Relaxed crystal structures

WMoS4 (P-6m2), relaxed in r2SCAN+rVV10:
{"group": "P-6m2", "cell": {"a": 3.17, "c": 13.588}, "sites": [["Mo", "1c", "1/3", "2/3", 0], ["W", "1f", "2/3", "1/3", 0.5], ["S", "2g", 0, 0, 0.1146], ["S", "2g", 0, 0, 0.385]]}

Ga3Mo2S7 (P-6), relaxed in r2SCAN+rVV10:
{"group": "P-6", "cell": {"a": 6.288, "c": 14.493}, "sites": [["Mo", "1a", 0, 0, 0], ["Mo", "3j", 0.5012, 0.501, 0], ["S", "2i", "2/3", "1/3", 0.1083], ["S", "6l", 0.1684, 0.3334, 0.1079], ["Ga", "2g", 0, 0, 0.4157], ["Ga", "2h", "1/3", "2/3", 0.4157], ["Ga", "2i", "2/3", "1/3", 0.4161], ["S", "6l", 0.3343, 0.0009, 0.3436]]}

MoSiP2S (P3m1), relaxed in r2SCAN+rVV10:
{"group": "P3m1", "cell": {"a": 3.36, "c": 9.38}, "sites": [["S", "1b", "1/3", "2/3", 0.1], ["Mo", "1a", 0, 0, 0.2591], ["P", "1b", "1/3", "2/3", 0.4145], ["Si", "1b", "1/3", "2/3", 0.654], ["P", "1a", 0, 0, 0.7661]]}
